Relaxed structures: Fm-3m Pd(100) on C2/c Y2GeO5(20-1)

17 cells of Pd(100) on 2 of Y2GeO5(20-1), with [051] along [112]; the film is strained by −1.0% and −3.7% in the plane and +3.5% along its normal. The learned potential PET-MAD placed the film on the substrate, for up to three pairs of terminations. DFT then relaxed up to 6 Å on each side of the interface, with the rest of the substrate held and the rest of the film rigid, and the same atoms of each slab alone.

The interface (Ge20O100Pd102Y40), relaxed in r2SCAN+rVV10:
262
Lattice="3.4019 9.0443 0 -13.6074 0 0 0 0 43.2" pbc="T T F"
O -6.503 5.425 6.956
O 0.301 5.425 6.956
O -7.131 1.491 7.679
O -0.327 1.491 7.679
O -7.276 7.994 8.048
O -0.472 7.994 8.048
Y -11.846 0.901 8.05
Y -5.043 0.901 8.05
O -11.832 3.167 8.093
O -5.029 3.167 8.093
Ge -6.146 6.602 8.148
Ge 0.658 6.602 8.148
Y -7.147 3.691 8.207
Y -0.344 3.691 8.207
O -9.282 4.53 8.51
O -2.478 4.53 8.51
O -4.568 7.182 8.723
O 2.235 7.182 8.723
O -10.018 1.698 9.09
O -3.215 1.698 9.09
Ge -10.463 3.412 9.148
Ge -3.66 3.412 9.148
Y -9.028 6.673 9.202
Y -2.224 6.673 9.202
Y -8.188 0.47 9.268
Y -1.384 0.47 9.268
O -6.828 5.78 9.611
O -0.024 5.78 9.611
O -9.391 8.91 9.664
O -2.587 8.91 9.664
O -7.651 2.582 10.177
O -0.847 2.582 10.177
O -11.058 3.972 10.687
O -4.254 3.972 10.687
O -9.556 6.583 11.246
O -2.752 6.583 11.246
Y -5.127 5.991 11.408
Y 1.677 5.991 11.408
O -4.803 8.642 11.542
O 2.001 8.642 11.542
Ge -7.431 2.994 11.839
Ge -0.627 2.994 11.839
Y -9.342 8.83 11.875
Y -2.539 8.83 11.875
O -10.734 0.806 12.042
O -3.93 0.806 12.042
O -6.724 4.545 12.216
O 0.079 4.545 12.216
O -6.792 7.137 12.494
O 0.011 7.137 12.494
O -6.314 1.869 12.552
O 0.49 1.869 12.552
Y -11.097 2.922 12.711
Y -4.293 2.922 12.711
Ge -6.157 8.757 12.702
Ge 0.647 8.757 12.702
O -8.838 3.102 12.908
O -2.034 3.102 12.908
Y -8.556 5.701 13.031
Y -1.752 5.701 13.031
O -10.876 5.162 13.25
O -4.072 5.162 13.25
O -9.151 7.795 13.835
O -2.347 7.795 13.835
O -9.151 0.207 14.313
O -2.347 0.207 14.313
O -10.876 2.84 14.897
O -4.072 2.84 14.897
Y -8.556 2.301 15.117
Y -1.752 2.301 15.117
O -8.838 4.899 15.239
O -2.034 4.899 15.239
Y -11.097 5.08 15.436
Y -4.293 5.08 15.436
Ge -9.558 8.29 15.445
Ge -2.755 8.29 15.445
O -6.314 6.133 15.596
O 0.49 6.133 15.596
O -6.792 0.865 15.653
O 0.011 0.865 15.653
O -6.815 3.41 16.127
O -0.012 3.41 16.127
O -10.695 7.186 16.184
O -3.892 7.186 16.184
Ge -7.451 5.029 16.335
Ge -0.647 5.029 16.335
Y -5.913 8.239 16.344
Y 0.891 8.239 16.344
O -8.171 8.419 16.541
O -1.368 8.419 16.541
Y -11.855 1.973 16.664
Y -5.051 1.973 16.664
O -9.535 1.435 16.883
O -2.731 1.435 16.883
O -11.26 4.068 17.467
O -4.457 4.068 17.467
O -7.859 5.524 17.945
O -1.055 5.524 17.945
O -6.133 8.157 18.53
O 0.67 8.157 18.53
Y -8.453 7.618 18.749
Y -1.649 7.618 18.749
O -11.573 1.172 18.872
O -4.769 1.172 18.872
Y -9.315 1.353 19.069
Y -2.511 1.353 19.069
Ge -10.853 4.562 19.078
Ge -4.049 4.562 19.078
O -7.293 2.406 19.228
O -0.49 2.406 19.228
O -10.214 6.177 19.291
O -3.405 6.176 19.287
O -10.227 8.747 19.681
O -3.404 8.749 19.718
O -9.709 3.466 19.811
O -2.907 3.467 19.82
Ge -12.966 1.297 19.955
Ge -6.153 1.309 19.969
Y -7.683 4.504 19.964
Y -0.881 4.502 19.969
O -5.432 4.683 20.166
O 1.368 4.675 20.168
Y -5.137 7.3 20.288
Y 1.658 7.303 20.285
O -0.693 6.749 20.535
O -7.479 6.757 20.531
O -9.22 0.298 21.065
O -2.392 0.315 21.092
O -12.597 1.793 21.571
O -5.741 1.82 21.573
O -7.428 4.475 22.158
O -0.639 4.452 22.189
Y -11.931 3.901 22.39
Y -5.107 3.933 22.398
O -5.409 6.37 22.467
O 1.343 6.409 22.454
O -9.736 7.788 22.587
Ge -9.57 0.838 22.677
Ge -2.774 0.812 22.714
Y -7.72 6.66 22.657
Y -0.967 6.656 22.661
O -2.934 7.809 22.653
O -10.268 2.449 22.821
O -3.425 2.445 22.871
O -10.004 5.137 23.229
O -3.163 5.182 23.389
Ge -10.815 6.686 23.409
O -0.51 8.739 23.417
O -7.301 8.76 23.391
O -8.101 1.207 23.536
Ge -4.022 6.733 23.513
Y -12.721 0.775 23.578
Y -5.935 0.835 23.611
O -1.315 1.072 23.66
Y -1.596 3.387 23.84
Y -8.45 3.452 23.792
O 0.661 2.946 24.097
O -6.175 3.038 24.082
O -4.686 7.715 24.79
O 2.337 7.373 24.94
Pd -10.849 0.265 26.128
Pd -12.452 2.423 26.097
Pd -6.382 3.422 26.117
Pd -8.1 5.465 26.084
Pd -1.088 0.791 26.172
Pd -8.643 1.782 26.242
Pd -10.235 3.912 26.218
Pd -4.224 5.007 26.239
Pd -2.044 6.581 26.204
Pd -6.005 7.041 26.214
Pd -9.564 7.674 26.182
Pd 0.089 8.181 26.163
Pd -3.57 8.74 26.242
Pd -4.818 1.277 26.317
Pd -0.545 4.481 26.292
Pd 1.659 5.931 26.295
Pd -2.707 2.878 26.392
Pd -12.755 0.51 28.175
Pd -6.773 1.519 28.239
Pd -10.588 2.07 28.2
Pd -8.351 3.649 28.206
Pd 1.432 4.201 28.248
Pd -6.206 5.236 28.211
Pd -9.95 5.779 28.22
Pd -3.993 6.851 28.249
Pd -7.793 7.39 28.165
Pd 2.061 7.929 28.22
Pd -5.598 8.967 28.231
Pd -2.958 0.972 28.298
Pd -0.752 2.589 28.261
Pd -4.599 3.143 28.309
Pd -2.37 4.75 28.312
Pd -0.169 6.351 28.285
Pd -1.759 8.433 28.265
Pd -10.891 0.209 30.24
Pd -8.684 1.79 30.244
Pd -10.262 3.921 30.249
Pd -8.076 5.522 30.237
Pd -5.907 7.121 30.242
Pd -9.655 7.651 30.23
Pd -1.034 0.728 30.256
Pd -4.892 1.26 30.27
Pd -12.461 2.336 30.257
Pd -2.665 2.857 30.281
Pd -6.499 3.395 30.269
Pd -0.454 4.464 30.271
Pd -4.297 5 30.271
Pd 1.757 6.061 30.254
Pd -2.075 6.593 30.283
Pd 0.149 8.187 30.284
Pd -3.694 8.705 30.252
Pd -12.777 0.469 32.277
Pd -2.972 1 32.277
Pd -6.774 1.532 32.277
Pd -10.576 2.065 32.277
Pd -0.771 2.597 32.277
Pd -4.573 3.129 32.277
Pd -8.375 3.661 32.277
Pd 1.431 4.193 32.277
Pd -2.372 4.725 32.277
Pd -6.173 5.257 32.277
Pd -9.976 5.789 32.277
Pd -0.17 6.321 32.277
Pd -3.972 6.853 32.277
Pd -7.774 7.385 32.277
Pd 2.031 7.917 32.277
Pd -1.771 8.449 32.277
Pd -5.573 8.981 32.277
Pd -10.88 0.197 34.283
Pd -1.075 0.729 34.283
Pd -4.877 1.261 34.283
Pd -8.679 1.793 34.283
Pd -12.481 2.325 34.283
Pd -2.676 2.857 34.283
Pd -6.478 3.389 34.283
Pd -10.28 3.921 34.283
Pd -0.475 4.453 34.283
Pd -4.277 4.985 34.283
Pd -8.079 5.517 34.283
Pd 1.726 6.049 34.283
Pd -2.076 6.581 34.283
Pd -5.878 7.113 34.283
Pd -9.68 7.645 34.283
Pd 0.126 8.178 34.283
Pd -3.677 8.71 34.283
Pd -12.783 0.464 36.279
Pd -2.977 0.996 36.279
Pd -6.779 1.528 36.279
Pd -10.581 2.06 36.279
Pd -0.776 2.592 36.279
Pd -4.578 3.124 36.279
Pd -8.38 3.656 36.279
Pd 1.425 4.188 36.279
Pd -2.377 4.72 36.279
Pd -6.179 5.252 36.279
Pd -9.981 5.784 36.279
Pd -0.176 6.316 36.279
Pd -3.978 6.848 36.279
Pd -7.78 7.38 36.279
Pd 2.026 7.912 36.279
Pd -1.777 8.444 36.279
Pd -5.579 8.976 36.279

The strained slab of Fm-3m Pd(100) alone (Pd102), relaxed in r2SCAN+rVV10:
102
Lattice="3.4019 9.0443 0 -13.6074 0 0 0 0 23.04" pbc="T T F"
Pd -10.872 0.205 6.494
Pd -1.066 0.737 6.496
Pd -4.869 1.267 6.496
Pd -8.67 1.802 6.495
Pd -12.473 2.334 6.496
Pd -2.668 2.865 6.496
Pd -6.468 3.397 6.495
Pd -10.272 3.929 6.494
Pd -0.467 4.462 6.497
Pd -4.268 4.994 6.497
Pd -8.071 5.523 6.496
Pd 1.734 6.056 6.497
Pd -2.066 6.591 6.497
Pd -5.871 7.121 6.495
Pd -9.671 7.652 6.496
Pd 0.135 8.184 6.495
Pd -3.67 8.716 6.495
Pd -12.773 0.471 8.491
Pd -2.967 1.003 8.491
Pd -6.77 1.534 8.49
Pd -10.572 2.067 8.49
Pd -0.767 2.599 8.492
Pd -4.569 3.131 8.491
Pd -8.371 3.662 8.491
Pd 1.435 4.194 8.492
Pd -2.368 4.727 8.492
Pd -6.17 5.259 8.491
Pd -9.971 5.79 8.492
Pd -0.166 6.323 8.493
Pd -3.969 6.856 8.492
Pd -7.771 7.388 8.491
Pd 2.036 7.919 8.492
Pd -1.767 8.451 8.492
Pd -5.57 8.983 8.491
Pd -10.872 0.205 10.502
Pd -1.066 0.737 10.502
Pd -4.869 1.268 10.502
Pd -8.671 1.8 10.502
Pd -12.473 2.333 10.502
Pd -2.668 2.864 10.503
Pd -6.47 3.396 10.502
Pd -10.272 3.928 10.503
Pd -0.467 4.46 10.503
Pd -4.269 4.993 10.502
Pd -8.07 5.524 10.502
Pd 1.735 6.056 10.502
Pd -2.067 6.589 10.503
Pd -5.87 7.121 10.502
Pd -9.671 7.652 10.502
Pd 0.134 8.185 10.502
Pd -3.669 8.717 10.502
Pd -12.773 0.47 12.519
Pd -2.968 1.002 12.519
Pd -6.77 1.534 12.519
Pd -10.572 2.066 12.519
Pd -0.767 2.598 12.519
Pd -4.569 3.13 12.519
Pd -8.371 3.662 12.519
Pd 1.434 4.194 12.519
Pd -2.368 4.726 12.519
Pd -6.17 5.258 12.519
Pd -9.972 5.79 12.519
Pd -0.167 6.322 12.519
Pd -3.969 6.854 12.519
Pd -7.771 7.386 12.519
Pd 2.035 7.918 12.519
Pd -1.767 8.45 12.519
Pd -5.569 8.982 12.519
Pd -10.877 0.199 14.525
Pd -1.071 0.731 14.525
Pd -4.873 1.263 14.525
Pd -8.675 1.795 14.525
Pd -12.477 2.327 14.525
Pd -2.672 2.859 14.525
Pd -6.474 3.391 14.525
Pd -10.276 3.923 14.525
Pd -0.471 4.455 14.525
Pd -4.273 4.987 14.525
Pd -8.075 5.519 14.525
Pd 1.73 6.051 14.525
Pd -2.072 6.583 14.525
Pd -5.874 7.115 14.525
Pd -9.676 7.647 14.525
Pd 0.129 8.179 14.525
Pd -3.673 8.711 14.525
Pd -12.779 0.465 16.521
Pd -2.973 0.997 16.521
Pd -6.776 1.529 16.521
Pd -10.578 2.061 16.521
Pd -0.772 2.593 16.521
Pd -4.574 3.125 16.521
Pd -8.376 3.657 16.521
Pd 1.429 4.189 16.521
Pd -2.373 4.721 16.521
Pd -6.175 5.253 16.521
Pd -9.977 5.785 16.521
Pd -0.172 6.317 16.521
Pd -3.974 6.849 16.521
Pd -7.776 7.381 16.521
Pd 2.029 7.913 16.521
Pd -1.773 8.445 16.521
Pd -5.575 8.977 16.521
